Relaxed surfaces of Ag2InBS4 (I-4)

Miller indices refer to the conventional cell with roughly a = 5.7 Å, c = 10.2 Å. A slab's termination, or an adsorbate's site, needn't be the most stable one. Unless it was free, the lattice is the bulk crystal's, which may come from another functional.

A (101) slab (6 Ag, 3 B, 3 In and 12 S atoms), relaxed in r2SCAN with the first 8 atoms held:
24
Lattice="5.66 0 0 -2.83 5.7896 0 0 0 28.4364" pbc="T T F"
Ag 2.83 3.023 12.138
S 1.127 1.192 12.439
Ag 0 5.226 13.372
S -1.672 3.456 14.333
In 0 1.64 14.607
S 1.703 5.346 15.357
B 2.83 3.843 15.841
S 1.672 2.354 16.299
S 0.928 3.699 7.334
Ag 2.651 5.188 7.861
Ag 2.666 2.459 8.74
S 1.234 0.419 9.443
In 0.119 4.333 9.554
S -1.1 2.319 10.414
B -0.004 0.785 10.919
S 1.656 5.116 11.377
Ag 2.887 0.234 17.13
S -1.779 4.287 17.392
Ag 0.034 2.719 18.266
S 4.127 0.806 19.286
In 2.686 4.493 19.6
B 2.502 0.847 20.132
S 1.561 2.409 20.376
S -0.96 5.114 20.897

A (100) slab (8 Ag, 4 B, 4 In and 16 S atoms), relaxed in r2SCAN:
32
Lattice="5.66 0 0 0 10.1015 0 0 0 25.2051" pbc="T T F"
S 4.606 3.514 7.081
S 0.769 1.028 7.298
In 2.925 1.83 7.562
B 5.566 2.394 8.385
Ag 2.997 4.637 8.586
Ag 0.09 7.71 9.358
S 4.381 1.314 9.467
S 1.049 3.5 9.505
S 2.08 8.798 9.955
S 3.923 6.375 10.052
Ag 0.114 9.956 11.11
Ag 2.785 2.36 11.187
B 2.808 7.575 11.182
In 5.64 4.98 11.25
S 1.701 6.422 12.312
S 4.026 8.534 12.381
S 4.464 3.483 12.824
S 1.129 1.371 12.893
B 0.022 2.524 14.023
Ag 0.045 7.41 14.018
In 2.85 10.031 13.955
Ag 2.716 4.905 14.095
S 4.567 1.324 15.153
S 0.75 3.747 15.25
S 4.109 6.364 15.738
S 1.781 8.551 15.7
Ag 2.74 2.66 15.847
Ag 5.493 9.688 16.619
B 2.924 7.445 16.82
In 5.565 6.881 17.643
S 2.061 6.079 17.907
S 3.884 8.564 18.124

A (110) slab (6 Ag, 3 B, 3 In and 12 S atoms), relaxed in r2SCAN with the first 8 atoms held:
24
Lattice="6.4442 0 0 -1.473 6.2736 0 0 0 24.8132" pbc="T T F"
Ag 3.222 0 11.224
S 3.862 2.538 11.246
B -0.736 3.137 11.224
S -0.576 5.07 11.202
S 0.12 2.486 12.839
Ag 0 0 13.225
In 2.486 3.137 13.225
S 2.578 5.589 13.611
S 3.378 1.802 6.888
S -0.17 5.757 7.224
Ag 5.319 3.258 7.636
B 2.963 0.257 7.688
S 2.535 5.535 8.861
Ag 2.614 2.952 8.986
In 4.898 6.266 9.224
S 0.167 2.429 9.664
S 3.431 1.928 15.187
S -0.1 5.639 15.247
B 1.745 6.264 15.242
Ag -0.557 3.057 15.367
In 6.218 0.468 16.76
Ag 2.061 3.169 16.818
S 2.551 5.649 16.864
S -0.039 2.54 17.865

A (102) slab (12 Ag, 6 B, 6 In and 24 S atoms), relaxed in r2SCAN with the first 16 atoms held:
48
Lattice="5.66 0 0 0 15.1719 0 0 0 24.4647" pbc="T T F"
S 1.127 14.594 10.968
S 1.672 3.488 11.228
Ag 2.83 1.251 11.28
B 2.83 5.044 11.28
S 1.703 6.624 11.311
In 2.83 8.837 11.28
Ag 2.83 12.63 11.28
S 1.158 10.644 11.612
S 3.957 4.896 12.853
S 4.503 8.962 13.112
Ag 0 2.933 13.164
Ag 0 6.726 13.164
B 0 10.519 13.164
S 4.533 12.098 13.196
In 0 14.312 13.164
S 3.988 0.946 13.496
S 1.188 3.477 7.113
S 1.719 10.834 7.244
S 1.448 7.879 7.353
Ag 2.173 5.603 7.83
S 1.005 14.806 7.772
Ag 2.644 1.739 8.022
B 2.38 9.257 7.969
In 2.478 12.95 8.21
S 3.881 9.208 9.072
In 0.102 3.415 9.257
Ag 5.626 7.012 9.254
Ag 0.155 10.941 9.262
S 4.56 13.123 9.43
B 5.648 14.781 9.39
S 4.563 1.176 9.465
S 3.956 5.146 9.686
S 1.161 10.483 14.72
S 1.663 2.365 15.045
In 2.772 4.526 15.011
S 1.705 14.359 14.978
B 2.861 0.781 15.121
Ag 2.832 8.611 15.098
S 1.232 6.532 15.396
Ag 3.168 12.279 15.391
B 5.329 6.41 16.319
Ag 5.298 2.466 16.416
In 5.196 10.175 16.519
Ag 5.368 14.01 16.529
S 3.691 0.697 16.778
S 4.505 4.847 16.793
S 4.445 7.861 17.021
S 4.25 12 17.633
